Relaxed structures: amorphous SiO2/HfO2 with an oxide layer of 50% Gd and 50% Po

Each slab has the added oxide between SiO2 below and HfO2 above. Learned potentials melted, quenched and relaxed it. DFT then relaxed only its middle, for up to 12 steps.

A slab (Gd4Hf24O110Po4Si24), relaxed in r2SCAN:
166
Lattice="10.5 0 0 0 10.5 0 0 0 29" pbc="T T F"
O 8.124 0.929 5.023
O 9.106 3.44 5.224
O 7.974 6.078 5.167
O 7.489 8.835 5.24
O 5.513 0.102 5.336
O 0.269 1.223 5.295
Si 9.298 1.867 5.661
Si 7.098 10.354 5.685
O 2.879 0.58 5.835
O 4.642 2.486 5.928
Si 8.251 4.642 5.946
Si 7.268 7.373 5.921
O 5.643 7.14 5.96
O 6.774 4.021 6.145
O 1.047 9.253 6.1
Si 1.318 0.357 6.216
Si 4.408 0.924 6.22
O 4.247 4.987 6.182
O 2.831 7.26 6.279
Si 5.257 3.793 6.614
Si 4.265 6.544 6.603
Si 1.547 7.996 7.006
O 7.22 0.104 7.297
O 9.171 1.807 7.281
O 9.016 5.047 7.335
O 0.276 7.023 7.289
O 8.074 7.434 7.354
O 4.71 0.629 7.81
O 1.049 0.831 7.753
Si 9.333 6.546 7.909
O 5.75 8.758 8.113
O 5.366 3.629 8.227
O 4.401 6.579 8.225
Si 10.263 1.562 8.434
O 2.059 8.61 8.414
Si 6.03 10.327 8.35
O 2.837 3.448 8.787
O 0.244 2.977 9.078
Si 5.183 7.643 9.137
Si 4.33 3.311 9.397
O 9.387 6.562 9.535
O 9.604 0.676 9.64
O 6.513 0.349 9.793
Si 1.603 3.345 9.862
Si 2.543 8.603 9.941
O 4.461 1.841 10.01
O 6.296 6.903 10.007
O 4.143 8.451 10.067
O 4.623 4.254 10.694
O 1.45 4.701 10.712
O 2.029 7.29 10.695
O 2.141 9.968 10.698
O 9.836 8.832 10.759
Si 5.566 1.084 10.908
O 1.901 2.161 10.936
Si 9.473 7.274 11.012
Si 9.448 10.386 11.078
Si 6.65 6.529 11.539
Si 1.757 0.726 11.641
Si 1.583 6.047 11.614
O 6.925 4.911 11.702
O 4.811 10.452 11.703
O 6.224 2.328 11.801
O 8.081 7.213 11.841
Si 5.676 3.879 11.886
O 8.167 0.093 11.995
O 0.173 0.57 11.989
O 0.034 6.46 11.964
O 5.442 6.971 12.511
O 2.503 5.82 12.931
O 2.557 0.645 13.05
Po 9.883 2.843 13.164
O 4.984 4.184 13.311
Po 3.887 9.516 13.29
O 9.374 4.656 14.047
Hf 4.364 6.047 14.005
O 5.546 10.209 14.074
O 1.062 2.972 14.231
Gd 7.882 10.341 14.202
O 9.6 9.034 14.257
O 8.94 1.753 14.439
O 1.428 7.519 14.59
Gd 1.142 5.184 15.002
O 6.291 5.89 15.14
O 4.522 7.738 15.138
Si 0.04 8.129 15.149
O 3.297 10.057 15.262
Po 5.77 3.107 15.532
Hf 8.206 5.5 15.456
O 3.249 5.466 15.581
O 9.743 6.752 15.625
O 3.726 3.043 15.774
Gd 2.257 1.521 15.923
O 6.519 1.23 15.983
O 6.812 8.855 16.093
Hf 5.22 10.146 16.128
O 7.896 3.8 16.344
Gd 2.73 7.882 16.544
O 0.596 8.989 16.47
Hf 5.94 7.257 16.898
O 1.333 3.558 17.049
O 4.139 0.936 17.274
O 5.445 4.099 17.328
O 1.483 6.11 17.299
O 7.723 6.15 17.416
Hf 3.278 4.684 17.577
O 4.596 8.859 17.562
O 8.521 10.469 17.595
O 0.975 0.986 17.836
O 4.275 6.419 17.768
Hf 10.225 9.805 18.096
Hf 7.335 3.967 18.339
O 8.957 2.732 18.731
O 3.082 2.804 18.778
Po 0.874 2.759 18.869
O 9.834 7.978 18.925
O 6.36 2.383 19.002
O 6.39 7.821 18.985
O 2.453 8 19.043
Hf 7.937 1.014 19.207
Hf 4.488 1.396 19.153
Hf 1.033 6.563 19.186
Hf 8.109 6.892 19.328
O 2.472 5.166 19.544
Hf 4.36 8.466 19.473
O 6.791 5.258 19.718
O 9.787 5.458 19.66
O 3.367 10.309 19.729
O 6.177 10.48 19.714
O 9.742 0.199 19.816
O 1.088 1.357 21.346
O 4.587 1.363 21.342
O 8.088 1.364 21.344
O 1.091 6.606 21.349
O 4.588 6.615 21.347
O 8.087 6.616 21.349
O 1.09 4.081 21.54
O 4.589 4.089 21.543
O 8.092 4.09 21.537
O 1.088 9.33 21.531
O 4.589 9.337 21.544
O 8.087 9.337 21.543
Hf 2.838 5.202 21.832
Hf 6.34 5.206 21.828
Hf 9.842 5.204 21.831
Hf 2.837 10.451 21.824
Hf 6.338 10.454 21.83
Hf 9.839 10.453 21.825
Hf 1.088 2.613 22.931
Hf 4.587 2.616 22.928
Hf 8.089 2.62 22.927
Hf 1.088 7.868 22.929
Hf 4.588 7.866 22.933
Hf 8.088 7.869 22.934
O 2.837 1.321 23.296
O 6.335 1.326 23.299
O 9.837 1.323 23.297
O 2.841 6.573 23.303
O 6.336 6.575 23.302
O 9.839 6.575 23.302
O 2.836 3.763 23.36
O 6.341 3.766 23.352
O 9.839 3.765 23.357
O 2.833 9.015 23.355
O 6.339 9.017 23.361
O 9.842 9.018 23.354

A slab (Gd4Hf24O110Po4Si24), relaxed in r2SCAN:
166
Lattice="10.5 0 0 0 10.5 0 0 0 29" pbc="T T F"
O 7.371 4.934 5.119
O 4.651 5.591 5.091
O 2.756 3.813 5.327
O 6.246 7.569 5.306
O 1.428 1.684 5.366
O 9.384 2.866 5.361
O 9.777 0.232 5.63
Si 6.162 5.963 5.608
O 4.251 1.66 5.793
Si 10.389 1.69 5.934
Si 8.045 3.649 5.947
Si 3.29 5.213 5.91
O 2.093 6.323 5.922
O 6.211 10.37 5.932
Si 2.782 2.344 6.015
O 6.855 2.518 5.971
O 8.3 8.687 6.079
O 0.492 8.458 6.269
Si 6.706 8.83 6.252
Si 5.757 1.38 6.406
Si 9.676 9.382 6.514
Si 1.117 7.121 6.96
O 6.214 5.723 7.213
O 8.59 4.231 7.387
O 3.717 4.89 7.44
O 10.267 6.33 7.446
O 10.495 1.789 7.566
O 2.528 2.356 7.634
O 6.161 8.542 7.748
O 5.701 1.542 8.019
O 9.468 9.701 8.085
Si 9.78 4.975 8.213
Si 5.046 5.304 8.245
O 2.06 7.514 8.232
O 0.676 4.146 8.251
Si 1.121 2.605 8.408
O 5.748 4.047 8.955
O 3.953 9.346 9.009
Si 5.586 9.09 9.155
Si 5.935 2.512 9.316
O 4.439 6.242 9.405
Si 2.515 8.593 9.378
Si 10.065 9.523 9.58
O 1.209 9.581 9.575
O 6.604 10.278 9.632
O 7.483 2.197 9.756
O 9.425 5.133 9.79
O 1.27 2.139 9.934
O 9.29 0.272 10.307
Si 7.733 0.707 10.325
O 5.848 8.037 10.321
O 9.545 8.167 10.306
O 1.475 5.625 10.427
O 4.979 2.308 10.612
O 2.813 7.904 10.845
Si 0.045 5.166 11.009
Po 3.42 5.994 11.129
Si 1.25 2.414 11.551
O 0.282 3.728 11.747
Si 9.174 7.643 11.836
O 7.396 0.706 11.916
Si 6.092 7.735 11.875
O 2.816 2.713 11.995
O 7.604 7.209 11.991
O 9.987 6.248 12.085
Si 4.43 2.498 12.151
O 0.677 1.196 12.41
O 4.986 6.699 12.405
O 5.828 9.109 12.729
O 4.841 1.018 12.789
Si 6.217 0.17 12.914
O 9.476 8.791 12.877
O 5.043 3.7 13.046
Gd 9.553 0.326 13.613
Po 2.378 10.016 13.95
O 7.113 0.182 14.237
O 2.694 1.3 14.883
O 3.378 8.617 14.921
O 0.651 9.911 14.918
Hf 5.668 4.221 14.988
O 8.941 1.874 15.096
O 6.392 6.144 15.181
O 5.591 2.21 15.281
Gd 5.434 8.088 15.642
O 10.097 4.271 15.861
Si 8.982 3.123 16.072
O 7.537 3.979 16.083
Gd 8.798 6.229 16.097
O 4.887 10.458 16.147
Po 6.822 0.738 16.216
O 4.16 4.054 16.187
O 0.35 7.032 16.277
O 7.306 9.161 16.319
Hf 3.784 1.789 16.383
Po 0.502 8.67 17.401
O 9.008 2.665 17.662
O 2.55 2.837 17.757
O 8.922 7.752 17.849
O 2.947 0.445 17.863
O 5.609 7.988 17.939
O 5.695 2.683 18.01
Gd 0.666 4.201 17.988
O 2.514 8.213 17.982
O 9.031 5.254 18.108
O 9.12 10.442 18.09
O 5.828 5.267 18.185
O 2.495 5.463 18.173
O 5.936 0.015 18.384
Hf 4.063 4.152 18.413
Hf 7.417 3.959 18.465
Hf 7.571 9.194 18.496
Hf 4.114 9.37 18.517
O 0.455 7.77 19.319
O 0.526 2.546 19.429
Hf 9.404 1.25 19.576
Hf 2.265 1.466 19.562
Hf 9.243 6.585 19.64
Hf 2.299 6.781 19.631
Hf 5.777 1.489 19.734
Hf 5.737 6.685 19.666
O 7.585 2.509 19.806
O 3.995 2.639 19.86
O 7.487 7.76 19.91
O 4.054 7.882 19.945
O 4.041 0.084 20.143
O 0.638 0.154 20.082
O 7.521 5.238 20.114
O 0.523 5.412 20.056
O 4.096 5.355 20.119
O 7.644 0.004 20.166
O 2.316 1.239 21.758
O 5.81 1.237 21.752
O 9.319 1.24 21.75
O 2.316 6.487 21.755
O 5.813 6.488 21.754
O 9.317 6.491 21.752
O 2.314 3.965 21.948
O 5.811 3.966 21.943
O 9.313 3.968 21.945
O 2.316 9.214 21.946
O 9.316 9.22 21.946
O 5.812 9.216 21.95
Hf 0.563 5.085 22.238
Hf 4.062 5.086 22.239
Hf 7.563 5.085 22.238
Hf 0.567 10.336 22.239
Hf 4.064 10.335 22.243
Hf 7.564 10.334 22.237
Hf 2.313 2.501 23.34
Hf 5.812 2.5 23.333
Hf 9.313 2.499 23.333
Hf 2.314 7.75 23.337
Hf 5.814 7.749 23.338
Hf 9.315 7.752 23.334
O 0.564 1.21 23.709
O 4.065 1.211 23.712
O 7.565 1.21 23.703
O 0.564 6.462 23.706
O 4.063 6.46 23.71
O 7.565 6.461 23.706
O 7.561 3.65 23.759
O 0.561 3.651 23.763
O 4.064 3.652 23.765
O 0.564 8.903 23.764
O 4.062 8.901 23.77
O 7.564 8.901 23.763

A slab (Gd4Hf24O110Po4Si24), relaxed in r2SCAN:
166
Lattice="10.5 0 0 0 10.5 0 0 0 30" pbc="T T F"
O 0.847 8.879 5.356
O 0.932 1.259 5.572
O 0.265 6.257 5.683
O 2.784 7.264 5.698
Si 1.23 7.497 6.126
Si 0.783 10.255 6.207
O 1.045 3.868 6.277
O 8.918 4.305 6.345
O 5.348 8.243 6.308
O 4.71 5.647 6.436
Si 10.377 4.962 6.59
Si 4.135 7.156 6.555
Si 1.398 2.364 6.7
O 9.794 10.191 6.803
O 8.168 1.87 6.926
O 2.973 2.084 7.002
O 4.761 0.127 7.092
O 6.418 3.913 7.123
O 2.071 10.156 7.225
Si 7.937 3.423 7.3
O 7.31 9.97 7.308
Si 5.804 9.42 7.376
Si 8.584 0.428 7.55
Si 3.33 0.616 7.632
Si 5.347 4.935 7.752
O 1.03 7.616 7.756
O 0.608 2.029 8.081
O 3.703 7.353 8.114
O 10.328 5.417 8.152
O 4.253 4.157 8.661
O 5.888 6.121 8.774
O 8.192 3.64 8.873
Si 0.256 6.779 8.921
O 5.713 8.797 8.88
O 9.165 0.664 9.072
O 3.46 0.611 9.239
Si 4.938 7.411 9.17
Si 10.461 1.547 9.474
O 9.5 7.494 9.694
O 1.339 6.575 10.113
Si 3.789 3.807 10.185
O 1.017 0.692 10.348
O 2.573 2.743 10.304
Si 8.671 3.734 10.376
Si 2.601 1.121 10.525
O 9.962 2.748 10.46
O 4.727 7.423 10.747
O 8.913 5.247 10.761
O 3.374 5.171 10.894
O 4.981 3.046 11.025
Si 8.782 6.843 11.014
O 7.302 7.462 11.188
O 7.573 3.102 11.418
Si 2.143 6.087 11.448
O 6.079 5.281 11.557
Si 5.884 6.87 11.759
O 3.122 0.557 11.929
Si 6.129 3.741 11.919
O 1.165 5.007 12.155
O 9.464 7.014 12.483
O 2.663 7.198 12.484
Po 9.27 1.465 13.012
O 0.058 2.893 13.173
O 5.475 7.216 13.249
O 5.976 3.423 13.513
Si 0.813 4.297 13.536
O 7.979 4.989 13.597
Si 9.064 6.199 13.848
Po 3.74 0.715 13.972
O 5.099 9.701 14.01
Hf 3.749 7.892 14.073
O 2.109 3.803 14.338
O 10.067 0.328 14.351
O 8.129 2.351 14.411
O 10.356 5.325 14.364
Si 7.285 3.786 14.478
O 2.625 9.664 14.603
O 8.549 7.182 14.996
O 2.262 6.961 15.219
O 4.668 7.406 15.839
O 2.972 1.836 15.86
Si 2.394 3.39 15.909
Gd 6.554 8.929 15.852
O 7.169 4.162 16.017
Po 0.796 8.253 15.951
O 3.513 4.471 16.374
Po 9.697 1.134 16.581
O 8.28 10.27 16.597
O 1.015 3.48 16.752
Gd 8.407 5.867 16.945
O 0.03 6.703 16.943
O 0.754 10.372 16.905
Hf 3.426 6.328 17.013
O 5.287 10.316 16.998
O 7.038 7.499 17.404
O 2.125 8.11 17.537
Gd 2.889 0.256 17.586
O 9.791 2.171 18.53
O 2.076 5.395 18.544
O 4.63 5.795 18.619
O 2.046 2.007 18.692
O 4.552 1.678 18.79
O 7.245 5.338 18.82
O 9.906 5.255 18.811
O 10.006 8.521 18.774
Hf 5.848 0.028 18.923
Hf 0.874 3.588 18.864
O 4.66 8.669 18.856
Gd 6.085 3.428 18.971
Hf 0.668 6.955 19.004
O 7.244 1.442 19.131
Hf 6.207 7.195 19.217
O 7.158 9.15 19.532
O 2.524 10.414 19.898
Hf 3.283 1.901 20.32
Hf 8.841 1.893 20.315
Hf 3.417 5.393 20.297
O 2.297 7.199 20.291
Hf 8.63 5.22 20.407
Hf 8.905 8.71 20.365
Hf 3.505 8.813 20.447
O 2.234 3.718 20.468
O 7.583 3.513 20.583
O 7.65 6.997 20.622
O 4.72 3.631 20.698
O 4.906 0.017 20.838
O 9.658 0.073 20.819
O 10.123 3.502 20.757
O 10.148 6.952 20.835
O 4.834 6.995 20.882
O 3.641 1.798 22.469
O 8.889 1.797 22.466
O 3.636 5.29 22.471
O 8.886 5.29 22.473
O 3.64 8.789 22.473
O 8.888 8.787 22.471
O 0.914 1.793 22.666
O 6.165 1.792 22.661
O 0.912 5.292 22.675
O 6.163 5.291 22.669
O 0.914 8.79 22.669
O 6.164 8.79 22.666
Hf 5.052 0.042 22.955
Hf 10.302 0.042 22.953
Hf 5.048 3.541 22.954
Hf 10.299 3.541 22.958
Hf 5.049 7.039 22.956
Hf 10.299 7.041 22.962
Hf 7.636 1.792 24.05
Hf 2.386 1.792 24.053
Hf 2.385 5.29 24.058
Hf 7.634 5.29 24.056
Hf 2.385 8.79 24.057
Hf 7.634 8.79 24.054
O 3.679 0.043 24.425
O 8.928 0.044 24.42
O 3.677 3.541 24.428
O 8.928 3.54 24.43
O 3.676 7.04 24.426
O 8.926 7.041 24.431
O 1.239 0.042 24.48
O 6.489 0.043 24.479
O 1.236 3.54 24.485
O 6.487 3.54 24.479
O 1.236 7.043 24.489
O 6.486 7.042 24.482
